Relaxed structures from a DFT study of an O vacancy holding one H in amorphous Ga-Zn oxide (Ga:Zn = 1:1)

They can include metastable forms and reference structures, such as a clean host or a free molecule. Learned potentials proposed many of the starting structures, and made any amorphous part.

A periodic cell (Ga36HO89Zn36, charge +1), relaxed in r2SCAN:
162
Lattice="12.6926 0 0 0 12.6926 0 0 0 12.6926" pbc="T T T"
O 4.458 9.416 0.102
O 5.538 3.007 0.213
Zn 10.586 2.987 0.193
O 10.93 7.871 0.171
O 7.669 0.056 0.263
Ga 7.352 6.727 0.356
O 1.87 3.507 0.513
O 11.614 4.742 0.474
O 4.245 12.578 0.481
Ga 1.208 1.846 0.718
O 8.646 2.983 0.714
Ga 2.734 9.162 0.753
Zn 7.255 10.86 0.801
O 11.988 1.758 0.939
O 8.875 5.838 0.891
O 9.203 10.414 1.172
Ga 0.409 10.514 1.158
Ga 8.155 1.338 1.445
O 0.524 8.699 1.414
O 2.191 10.822 1.517
O 4.002 5.402 1.578
Ga 5.267 8.798 1.62
O 11.865 11.784 1.568
O 6.174 7.23 1.665
Ga 3.255 12.324 1.987
Ga 5.719 2.979 2.091
O 2.03 1.041 2.173
Zn 2.78 4.095 2.159
Ga 10.1 11.628 2.19
O 9.649 0.701 2.276
Zn 8.662 4.47 2.32
O 3.512 8.335 2.264
O 6.149 10.234 2.305
Zn 12.117 4.435 2.359
O 6.655 4.514 2.399
O 6.706 1.526 2.546
Ga 5.392 5.863 2.664
Zn 11.18 1.765 2.856
Ga 12.469 8.001 2.935
O 10.495 3.591 3.019
O 4.209 3.025 3.169
O 1.174 3.897 3.249
O 12.385 6.138 3.337
O 10.735 8.293 3.353
O 4.138 12.152 3.641
Zn 1.59 1.978 3.832
Zn 6.021 0.269 3.873
Ga 2.718 8.082 3.901
O 8.822 5.499 4.021
O 10.394 11.395 4.024
O 7.652 11.828 4.039
Zn 10.401 6.585 4.105
O 7.903 8.729 4.082
Ga 6.81 10.152 4.065
H 0.816 11.03 4.202
O 12.482 1.254 4.253
O 5.54 6.65 4.27
O 0.927 8.395 4.256
Ga 1.126 5.429 4.389
O 2.745 6.295 4.398
Zn 9.691 9.371 4.448
Zn 12.248 11.921 4.542
Zn 7.437 6.887 4.575
Zn 9.984 4.136 4.916
Ga 4.375 2.791 4.995
O 3.127 9.377 5.105
Ga 3.897 11.026 5.137
O 5.717 1.577 5.332
Ga 9.014 11.917 5.291
O 2.681 2.149 5.481
Zn 1.209 9.92 5.538
O 5.68 10.63 5.497
Zn 4.301 6.281 5.678
O 10.649 2.724 5.963
O 4.473 4.321 6.041
O 0.675 4.711 5.969
O 10.577 5.933 5.987
Ga 12.085 1.624 6.094
O 9.289 10.265 6.101
O 2.628 11.585 6.441
O 11.848 12.487 6.383
O 7.703 6.936 6.483
O 8.522 0.415 6.599
Zn 1.887 3.554 6.835
Zn 2.305 0.783 6.888
Ga 6.62 1.54 6.927
O 12.65 9.745 7.02
Zn 12.076 5.53 7.117
Ga 9.305 6.531 7.18
O 7.83 2.894 7.334
O 4.61 7.328 7.26
O 0.714 2.006 7.351
Zn 9.546 2.01 7.351
Zn 6.069 10.749 7.424
Zn 6.442 7.151 7.846
Ga 9.416 9.745 7.849
Ga 12.194 11.405 7.826
Ga 4.631 4.141 7.869
O 6.173 0.033 7.963
O 5.343 2.461 8.146
O 0.364 6.791 8.227
O 9.903 8.007 8.17
O 4.502 10.178 8.34
O 2.9 4.055 8.405
Ga 0.397 8.572 8.392
Ga 2.838 11.101 8.416
Zn 8.187 12.236 8.361
O 8.932 5.273 8.48
Ga 3.877 8.432 8.526
O 7.737 10.325 8.49
O 3.226 0.311 8.571
O 10.865 1.474 8.65
O 10.557 11.021 8.619
Ga 7.471 4.124 8.657
O 5.941 5.163 8.678
O 2.167 9.192 8.682
O 11.483 4.476 8.763
Zn 12.367 2.71 9.019
O 0.925 11.618 9.031
Ga 4.862 0.967 9.121
O 7.205 7.643 9.628
Zn 0.093 5.598 9.722
Ga 9.935 4.384 9.915
O 8.423 0.495 9.999
Zn 9.214 7.48 9.964
O 4.178 7.552 10.1
O 12.514 9.158 10.1
Ga 2.68 3.632 10.222
Ga 10.116 1.18 10.295
O 8.134 3.634 10.298
O 0.837 3.662 10.334
Zn 5.732 6.462 10.345
Zn 2.201 0.393 10.433
Zn 7.362 9.422 10.428
Zn 11.007 10.601 10.499
O 3.417 2.002 10.62
O 2.936 11.211 10.599
O 5.576 0.562 10.748
Ga 1.345 10.215 10.664
O 9.516 9.388 10.833
O 10.132 5.992 10.864
O 10.593 2.864 10.961
Zn 2.639 6.904 11.013
O 3.431 5.053 11.106
Ga 7.2 12.574 11.205
O 10.785 12.495 11.313
O 0.757 6.339 11.371
O 6.607 10.823 11.513
O 1.918 8.724 11.841
Zn 4.547 11.108 11.791
O 1.041 0.75 11.95
O 6.407 5.557 11.95
Zn 12.668 8.063 11.937
O 0.114 10.856 12.034
Zn 7.35 3.732 12.055
Zn 4.551 1.495 12.172
Zn 0.667 4.558 12.162
Ga 12.123 0 12.508
O 7.774 8.386 12.479
Zn 4.606 4.777 12.555
Ga 10.437 6.101 12.673
Ga 9.484 9.03 12.662

A periodic cell (Ga36HO89Zn36, charge +1), relaxed in HSE06:
162
Lattice="12.6926 0 0 0 12.6926 0 0 0 12.6926" pbc="T T T"
O 4.461 9.419 0.107
O 5.537 3.01 0.222
Zn 10.589 2.987 0.188
O 10.922 7.865 0.165
O 7.669 0.058 0.267
Ga 7.351 6.729 0.36
O 1.846 3.502 0.532
O 11.609 4.746 0.472
O 4.23 12.584 0.477
Ga 1.196 1.841 0.729
O 8.646 2.977 0.714
Ga 2.741 9.175 0.751
Zn 7.263 10.856 0.799
O 11.982 1.751 0.94
O 8.871 5.836 0.881
O 9.211 10.413 1.169
Ga 0.413 10.517 1.156
Ga 8.154 1.339 1.445
O 0.502 8.709 1.417
O 2.191 10.822 1.522
O 4.007 5.395 1.584
Ga 5.263 8.794 1.62
O 11.862 11.779 1.556
O 6.168 7.229 1.661
Ga 3.251 12.328 1.986
Ga 5.723 2.985 2.095
O 2.03 1.044 2.176
Zn 2.783 4.087 2.158
Ga 10.103 11.632 2.181
O 9.643 0.698 2.275
Zn 8.665 4.481 2.322
O 3.508 8.337 2.254
O 6.153 10.22 2.303
Zn 12.123 4.444 2.357
O 6.657 4.514 2.402
O 6.707 1.532 2.541
Ga 5.396 5.859 2.661
Zn 11.172 1.765 2.858
Ga 12.462 8.002 2.934
O 10.505 3.595 3.018
O 4.219 3.03 3.175
O 1.179 3.906 3.258
O 12.393 6.141 3.339
O 10.739 8.286 3.375
O 4.138 12.149 3.634
Zn 1.585 1.983 3.838
Zn 6.018 0.283 3.873
Ga 2.714 8.086 3.888
O 8.834 5.5 4.023
O 10.376 11.4 4.015
Zn 10.419 6.577 4.123
O 7.885 8.735 4.095
Ga 6.793 10.152 4.067
O 7.633 11.823 4.051
O 0.928 8.39 4.241
H 0.798 11.019 4.194
O 12.48 1.255 4.258
O 5.543 6.632 4.267
Ga 1.133 5.436 4.388
O 2.743 6.309 4.397
Zn 9.671 9.381 4.426
Zn 12.231 11.928 4.541
Zn 7.436 6.883 4.58
Zn 9.984 4.126 4.913
Ga 4.373 2.797 4.997
O 3.121 9.386 5.079
Ga 3.889 11.03 5.13
O 5.719 1.593 5.333
Ga 8.998 11.911 5.288
O 2.688 2.147 5.485
Zn 1.208 9.901 5.532
O 5.665 10.625 5.494
Zn 4.3 6.282 5.675
O 10.652 2.707 5.953
O 4.463 4.32 6.049
O 0.7 4.74 5.977
O 10.577 5.923 5.998
Ga 12.088 1.616 6.098
O 9.297 10.27 6.094
O 2.639 11.586 6.443
O 11.877 12.484 6.392
O 7.707 6.92 6.484
O 8.519 0.41 6.594
Zn 1.894 3.558 6.832
Zn 2.308 0.781 6.896
Ga 6.609 1.549 6.928
O 12.665 9.731 7.023
Zn 12.087 5.54 7.118
Ga 9.304 6.523 7.182
O 0.715 2.016 7.345
Zn 9.541 2.003 7.332
O 7.822 2.886 7.346
O 4.61 7.333 7.262
Zn 6.054 10.756 7.422
Zn 6.444 7.143 7.839
Ga 9.416 9.746 7.836
Ga 12.208 11.387 7.819
Ga 4.633 4.138 7.871
O 6.172 0.041 7.958
O 5.335 2.458 8.143
O 0.362 6.799 8.237
O 9.884 8.007 8.161
O 4.497 10.173 8.344
O 2.908 4.05 8.411
Ga 0.41 8.574 8.403
Ga 2.837 11.098 8.417
Zn 8.172 12.244 8.36
O 8.933 5.266 8.478
Ga 3.879 8.428 8.531
O 7.741 10.331 8.475
O 3.233 0.304 8.577
O 10.854 1.485 8.648
O 10.574 11.001 8.605
Ga 7.475 4.123 8.659
O 5.944 5.153 8.677
O 2.174 9.186 8.69
O 11.478 4.484 8.769
Zn 12.357 2.72 9.01
O 0.936 11.602 9.021
Ga 4.862 0.968 9.12
O 7.202 7.651 9.623
Zn 0.096 5.599 9.722
Ga 9.932 4.384 9.917
O 8.432 0.478 10.007
Zn 9.212 7.481 9.958
O 4.174 7.538 10.096
O 12.525 9.163 10.105
Ga 2.678 3.629 10.221
Ga 10.118 1.177 10.289
O 8.133 3.641 10.298
O 0.839 3.667 10.33
Zn 5.745 6.471 10.343
Zn 7.377 9.438 10.415
Zn 2.213 0.386 10.451
Zn 11.004 10.598 10.486
O 3.414 2.002 10.62
O 2.935 11.207 10.603
O 5.592 0.586 10.741
Ga 1.351 10.212 10.67
O 9.515 9.387 10.84
O 10.118 5.989 10.866
O 10.578 2.859 10.958
Zn 2.641 6.898 11.022
O 3.413 5.041 11.125
Ga 7.201 12.58 11.211
O 10.802 12.496 11.298
O 0.753 6.342 11.373
O 6.609 10.832 11.508
Zn 4.548 11.109 11.799
Zn 12.674 8.064 11.947
O 1.921 8.727 11.854
O 1.039 0.752 11.959
O 6.405 5.566 11.953
O 0.128 10.859 12.037
Zn 7.354 3.739 12.059
Zn 4.561 1.501 12.168
Zn 0.671 4.56 12.159
O 7.78 8.383 12.487
Ga 12.127 12.687 12.501
Zn 4.612 4.781 12.557
Ga 10.433 6.098 12.668
Ga 9.484 9.025 12.664

A periodic cell (Ga36HO89Zn36, net moment 1 μB), relaxed in r2SCAN:
162
Lattice="12.6926 0 0 0 12.6926 0 0 0 12.6926" pbc="T T T"
Zn 10.698 2.849 0.093
O 10.956 7.974 0.077
O 4.2 9.41 0.102
O 5.558 2.965 0.237
O 7.578 0.04 0.267
Ga 7.33 6.736 0.319
O 1.966 3.497 0.369
O 11.628 4.871 0.381
O 4.271 12.532 0.44
O 8.692 3.017 0.709
Ga 1.174 1.88 0.753
Ga 2.426 9.259 0.801
Zn 7.198 10.818 0.784
O 8.941 6.11 1.114
O 9.171 10.468 1.126
O 12.163 2.35 1.339
O 11.816 11.843 1.27
Ga 8.229 1.328 1.373
O 0.544 8.882 1.501
O 4.008 5.363 1.574
O 6.059 7.221 1.558
Ga 5.074 8.764 1.558
O 2.113 10.969 1.569
Ga 3.305 12.354 1.972
Ga 5.779 2.95 2.109
Zn 2.825 3.988 2.08
Ga 0.355 10.692 2.107
Ga 10.143 11.687 2.092
O 2.129 1.096 2.152
Zn 12.18 4.304 2.224
O 3.356 8.343 2.242
O 9.668 0.741 2.335
O 6.12 10.099 2.259
Zn 8.675 4.364 2.355
O 6.673 4.524 2.354
O 6.809 1.525 2.541
Ga 5.397 5.853 2.648
Zn 9.266 7.109 2.878
Ga 12.472 7.852 2.879
Zn 11.129 1.872 3.007
O 0.011 6.044 3.039
O 10.466 3.712 3.071
O 10.724 8.297 3.075
O 4.281 2.99 3.182
O 1.308 3.784 3.235
O 4.227 12.113 3.604
Zn 6.101 0.214 3.796
Zn 1.65 1.94 3.85
O 8.732 5.618 3.941
Ga 2.656 8.046 3.904
O 8.045 8.558 3.925
O 10.449 11.364 3.943
Ga 6.893 9.992 3.963
O 7.679 11.699 3.965
O 12.54 1.228 4.249
O 5.507 6.676 4.248
Ga 1.212 5.332 4.279
O 0.857 8.387 4.25
O 2.77 6.292 4.445
Zn 9.9 9.296 4.404
Zn 12.299 11.913 4.476
H 1.108 11.313 4.599
Zn 7.353 6.766 4.728
Zn 10.218 4.475 4.841
Ga 4.441 2.737 5.002
O 3.118 9.364 5.078
Ga 3.989 10.972 5.092
Ga 9.057 11.849 5.197
O 5.78 1.494 5.284
O 5.755 10.418 5.418
O 2.742 2.131 5.519
Zn 1.235 9.882 5.503
Zn 4.297 6.238 5.689
O 10.718 2.764 5.838
O 0.712 4.639 5.87
O 4.606 4.283 6.029
O 10.589 5.928 6.048
O 9.284 10.145 5.971
Ga 12.122 1.635 6.063
O 11.784 12.488 6.334
O 8.597 0.331 6.533
O 2.882 11.63 6.463
O 7.689 6.832 6.585
Zn 2.378 0.785 6.927
Ga 6.712 1.433 6.858
Zn 1.885 3.536 6.853
O 12.611 9.663 6.899
Zn 12.215 5.668 6.961
Zn 9.619 2.027 7.195
Ga 9.307 6.381 7.223
O 7.863 2.812 7.299
O 4.634 7.22 7.311
Zn 6.123 10.686 7.336
O 0.709 1.981 7.378
Ga 9.367 9.593 7.71
Ga 12.174 11.33 7.693
Ga 4.71 4.039 7.851
Zn 6.432 6.982 7.948
O 6.274 12.627 7.9
O 0.74 6.759 8.007
O 5.384 2.343 8.065
O 9.838 7.898 8.201
Ga 0.56 8.527 8.221
Zn 8.433 12.133 8.328
O 2.974 4.001 8.396
O 4.621 10.183 8.418
O 7.75 10.234 8.398
O 10.495 10.937 8.437
Ga 2.909 11.101 8.39
Ga 3.957 8.438 8.503
O 2.273 9.216 8.473
O 3.25 0.318 8.64
O 8.918 5.108 8.584
O 11.706 4.695 8.667
O 10.684 1.669 8.767
Ga 7.531 3.842 8.787
O 6.028 4.975 8.772
O 0.929 11.526 8.84
Ga 4.977 0.823 9.02
Zn 12.302 2.77 9.036
Zn 0.537 5.616 9.537
O 7.059 7.603 9.693
Ga 10.261 4.725 9.812
O 12.553 8.976 9.885
Zn 9.016 7.557 9.993
O 8.57 0.186 10.057
O 4.198 7.628 10.133
Zn 10.977 10.234 10.185
O 8.005 2.957 10.33
O 0.92 3.732 10.279
Ga 2.771 3.653 10.253
Zn 7.191 9.445 10.319
Ga 9.7 1.685 10.36
Zn 5.571 6.274 10.367
Ga 1.153 10.345 10.529
Zn 2.259 0.455 10.564
O 2.824 11.243 10.577
O 5.618 0.573 10.692
O 3.395 2.027 10.744
O 9.371 9.425 10.768
O 10.626 3.307 10.875
O 9.933 6.152 10.924
O 3.657 5.107 11.001
Zn 2.667 7.055 11.027
Ga 7.198 12.504 11.183
O 0.882 6.373 11.312
O 12.278 11.057 11.336
O 6.5 10.781 11.502
Zn 12.646 8.08 11.82
O 1.725 8.926 11.784
Zn 4.438 11.04 11.771
O 10.49 0.946 11.94
O 6.532 5.461 11.935
O 0.902 0.782 11.985
Zn 7.345 3.597 12.033
Zn 0.654 4.582 12.137
Zn 4.616 1.456 12.162
Ga 11.963 12.613 12.22
O 7.787 8.398 12.504
Zn 4.632 4.715 12.58
Ga 9.479 9.111 12.6
Ga 10.446 6.186 12.682

A periodic cell (Ga36HO89Zn36, net moment 1 μB), relaxed in HSE06:
162
Lattice="12.6926 0 0 0 12.6926 0 0 0 12.6926" pbc="T T T"
Zn 10.694 2.838 0.091
O 10.956 7.969 0.068
O 4.198 9.41 0.111
O 5.559 2.963 0.242
O 7.582 0.036 0.269
Ga 7.332 6.74 0.324
O 1.952 3.494 0.381
O 11.629 4.879 0.381
O 4.252 12.538 0.437
O 8.688 3.006 0.713
Ga 1.166 1.879 0.76
Ga 2.426 9.263 0.805
Zn 7.213 10.802 0.776
O 8.943 6.113 1.11
O 9.185 10.464 1.123
O 12.158 2.349 1.341
O 11.815 11.834 1.259
Ga 8.225 1.321 1.377
O 0.545 8.876 1.504
O 4.017 5.353 1.578
O 6.052 7.22 1.552
Ga 5.07 8.761 1.561
O 2.111 10.964 1.58
Ga 3.297 12.355 1.972
Ga 5.783 2.952 2.109
Zn 2.829 3.98 2.079
Ga 0.351 10.682 2.098
Ga 10.15 11.686 2.087
O 2.128 1.098 2.153
Zn 12.179 4.31 2.223
O 3.354 8.342 2.238
O 9.668 0.735 2.328
O 6.127 10.084 2.256
Zn 8.678 4.365 2.356
O 6.675 4.52 2.351
O 6.808 1.526 2.537
Ga 5.404 5.848 2.642
Zn 9.262 7.106 2.879
Ga 12.472 7.849 2.881
Zn 11.123 1.877 3.007
O 0.032 6.047 3.032
O 10.471 3.718 3.075
O 10.727 8.279 3.088
O 4.292 2.991 3.184
O 1.314 3.788 3.242
O 4.225 12.106 3.597
Zn 6.095 0.222 3.798
Zn 1.644 1.943 3.852
O 8.732 5.615 3.941
Ga 2.65 8.049 3.896
O 8.039 8.563 3.932
O 10.431 11.366 3.941
Ga 6.884 9.991 3.962
O 7.662 11.695 3.978
O 5.515 6.652 4.244
O 0.857 8.388 4.242
O 12.535 1.235 4.259
Ga 1.221 5.337 4.275
O 2.769 6.304 4.445
Zn 9.89 9.307 4.39
Zn 12.281 11.928 4.489
H 1.1 11.312 4.585
Zn 7.356 6.763 4.734
Zn 10.209 4.472 4.849
Ga 4.439 2.742 5.003
O 3.116 9.368 5.058
Ga 3.984 10.97 5.084
Ga 9.041 11.844 5.199
O 5.78 1.507 5.285
O 5.744 10.412 5.412
O 2.748 2.127 5.52
Zn 1.234 9.874 5.497
Zn 4.298 6.238 5.686
O 10.72 2.759 5.842
O 0.735 4.663 5.873
O 4.594 4.279 6.037
O 9.289 10.151 5.972
Ga 12.123 1.637 6.07
O 10.589 5.921 6.063
O 11.795 12.495 6.351
O 8.593 0.331 6.528
O 2.889 11.626 6.461
O 7.693 6.809 6.588
Zn 1.894 3.535 6.847
Zn 2.386 0.779 6.927
Ga 6.7 1.444 6.859
O 12.62 9.659 6.903
Zn 12.221 5.668 6.964
Zn 9.607 2.028 7.185
Ga 9.31 6.381 7.229
O 7.851 2.814 7.305
O 4.64 7.233 7.306
Zn 6.111 10.688 7.332
O 0.71 1.991 7.375
Ga 9.37 9.603 7.707
Ga 12.182 11.321 7.691
Ga 4.712 4.033 7.854
Zn 6.435 6.979 7.942
O 6.272 12.633 7.892
O 0.73 6.768 8.018
O 5.376 2.337 8.063
O 9.821 7.906 8.195
Ga 0.571 8.532 8.225
Zn 8.407 12.144 8.329
O 2.981 3.995 8.401
O 4.618 10.18 8.417
O 7.753 10.242 8.388
O 10.509 10.925 8.434
Ga 2.91 11.097 8.387
Ga 3.96 8.437 8.502
O 2.282 9.213 8.465
O 3.259 0.308 8.638
O 8.921 5.108 8.587
O 11.702 4.702 8.679
O 10.671 1.691 8.764
Ga 7.535 3.849 8.787
O 6.027 4.968 8.771
O 0.935 11.515 8.834
Ga 4.979 0.817 9.018
Zn 12.299 2.78 9.026
Zn 0.531 5.62 9.541
O 7.059 7.609 9.689
Ga 10.256 4.724 9.817
O 12.568 8.981 9.887
Zn 9.016 7.554 9.992
O 8.556 0.199 10.058
O 4.197 7.617 10.123
Zn 10.983 10.226 10.18
O 8.002 2.969 10.328
O 0.924 3.737 10.278
Ga 2.771 3.653 10.252
Zn 7.205 9.459 10.303
Ga 9.698 1.688 10.355
Zn 5.583 6.281 10.366
Ga 1.154 10.347 10.53
Zn 2.261 0.449 10.575
O 2.819 11.241 10.577
O 5.623 0.58 10.687
O 3.383 2.027 10.747
O 9.376 9.42 10.771
O 10.611 3.31 10.879
O 9.928 6.148 10.927
O 3.65 5.099 11.011
Zn 2.677 7.051 11.039
Ga 7.195 12.508 11.189
O 0.887 6.376 11.311
O 12.281 11.064 11.324
O 6.505 10.785 11.497
Zn 12.658 8.077 11.82
O 1.728 8.934 11.793
Zn 4.434 11.038 11.781
O 10.499 0.943 11.922
O 6.534 5.47 11.94
O 0.898 0.783 11.996
Zn 7.347 3.598 12.036
Zn 0.657 4.585 12.135
Zn 4.617 1.459 12.155
Ga 11.964 12.611 12.216
O 7.8 8.396 12.516
Zn 4.641 4.717 12.581
Ga 9.486 9.107 12.599
Ga 10.445 6.186 12.679

A periodic cell (Ga36HO89Zn36, charge -1), relaxed in r2SCAN:
162
Lattice="12.6926 0 0 0 12.6926 0 0 0 12.6926" pbc="T T T"
Zn 10.681 2.76 0.14
O 5.561 3.015 0.223
O 10.98 7.889 0.157
O 4.204 9.349 0.162
O 7.609 12.665 0.313
O 2.007 3.451 0.391
O 11.648 4.828 0.416
Ga 7.368 6.804 0.388
O 4.153 12.511 0.397
O 8.69 2.955 0.665
Ga 1.192 1.854 0.786
Zn 7.32 10.704 0.764
O 8.877 5.881 0.913
Ga 2.439 9.047 0.888
O 9.335 10.501 1.102
O 1.009 7.821 1.316
Ga 8.182 1.318 1.397
O 12.182 2.352 1.357
O 11.993 12.045 1.532
O 4.035 5.395 1.574
O 6.111 7.268 1.631
Ga 5.148 8.822 1.629
O 2.08 10.782 1.698
Ga 3.253 12.263 1.965
Ga 5.766 3.002 2.094
Zn 2.818 4.065 2.086
Ga 10.23 11.747 2.092
O 2.076 1.015 2.198
H 12.268 9.654 2.158
O 9.643 0.765 2.341
Zn 12.134 4.285 2.273
Zn 8.708 4.485 2.344
O 6.132 10.228 2.257
O 6.695 4.544 2.374
O 3.521 8.374 2.398
O 6.739 1.536 2.523
Ga 0.454 10.906 2.592
Ga 5.418 5.883 2.655
Ga 12.512 7.9 2.716
Zn 11.147 1.823 2.991
O 10.423 3.642 3.124
O 4.265 3.025 3.178
O 1.289 3.858 3.222
O 10.748 8.124 3.231
O 12.368 6.008 3.334
O 4.172 12.131 3.61
Zn 6.029 0.274 3.821
Zn 1.63 1.983 3.845
O 10.407 11.396 3.941
Ga 2.67 8.041 3.956
O 7.92 8.734 3.983
Ga 6.797 10.133 4.018
O 8.789 5.509 4.077
Zn 10.478 6.458 4.056
O 0.862 8.359 4.149
O 7.615 11.814 4.055
Zn 9.753 9.35 4.215
O 12.52 1.309 4.323
O 5.565 6.636 4.276
Ga 1.118 5.353 4.352
O 2.705 6.281 4.516
Zn 7.47 6.916 4.56
Zn 12.344 11.949 4.584
Ga 4.412 2.774 4.998
Zn 9.949 4.114 4.989
O 2.986 9.436 5.1
Ga 3.88 11.021 5.115
Ga 9.047 11.866 5.222
O 5.758 1.55 5.328
Zn 1.052 9.931 5.308
O 2.724 2.156 5.514
O 5.648 10.53 5.464
Zn 4.327 6.248 5.675
O 0.64 4.544 5.896
O 4.557 4.302 6.042
O 10.596 5.885 5.988
O 9.335 10.179 5.956
Ga 12.134 1.654 6.139
O 10.661 2.711 6.057
O 2.72 11.678 6.437
O 11.851 12.492 6.375
O 7.734 6.998 6.479
O 8.585 0.331 6.592
Ga 6.676 1.488 6.913
Zn 1.899 3.55 6.873
O 12.612 9.691 6.863
Zn 2.351 0.822 6.953
Zn 12.115 5.448 7.059
Ga 9.322 6.499 7.147
O 4.669 7.317 7.237
Zn 9.602 1.896 7.413
O 0.733 1.999 7.426
O 7.893 2.82 7.352
Zn 6.086 10.758 7.366
Ga 9.399 9.666 7.692
Ga 12.191 11.317 7.746
Ga 4.667 4.102 7.865
Zn 6.478 7.11 7.854
O 6.254 0.004 7.979
O 0.561 6.69 8.032
O 5.39 2.427 8.124
O 9.898 7.968 8.153
Ga 0.533 8.483 8.152
O 2.945 4.021 8.417
O 2.248 9.181 8.415
O 4.566 10.221 8.379
O 7.755 10.274 8.396
Ga 2.844 11.101 8.371
Zn 8.324 12.17 8.387
O 8.92 5.249 8.456
Ga 3.944 8.462 8.46
O 10.527 10.943 8.521
O 3.268 0.311 8.631
Ga 7.492 4.052 8.665
O 5.977 5.126 8.672
O 10.879 1.409 8.782
O 11.534 4.541 8.752
O 0.935 11.54 8.893
Ga 4.93 0.931 9.114
Zn 12.339 2.731 9.11
Zn 0.249 5.624 9.627
O 7.147 7.638 9.648
O 12.601 8.961 9.818
Ga 9.968 4.476 9.896
Zn 9.126 7.469 9.931
O 8.548 0.31 10.091
O 4.197 7.626 10.075
Zn 11.054 10.104 10.222
Ga 2.737 3.648 10.269
O 8.161 3.576 10.295
O 0.896 3.687 10.324
Zn 5.658 6.4 10.347
Zn 7.308 9.461 10.325
Ga 10.08 1.312 10.437
Zn 2.278 0.397 10.569
Ga 1.188 10.215 10.561
O 2.839 11.19 10.564
O 5.704 0.733 10.742
O 3.425 2.004 10.683
O 9.418 9.323 10.801
O 10.672 3.056 10.899
O 10.036 6.055 10.871
O 3.608 5.099 11.008
Zn 2.666 7.003 10.973
Ga 7.193 12.526 11.241
O 0.882 6.303 11.299
O 6.499 10.792 11.455
O 12.341 10.878 11.485
O 1.802 8.868 11.773
Zn 4.403 10.946 11.794
O 0.989 0.716 12.036
O 6.468 5.6 11.957
O 10.634 0.675 12.059
Zn 7.408 3.774 12.069
Zn 4.596 1.479 12.205
Zn 0.678 4.547 12.179
Zn 0.132 7.902 12.193
Ga 12.153 12.425 12.395
Zn 4.648 4.785 12.557
Ga 10.434 6.113 12.668
O 7.803 8.518 12.657
Ga 9.565 9.065 12.656
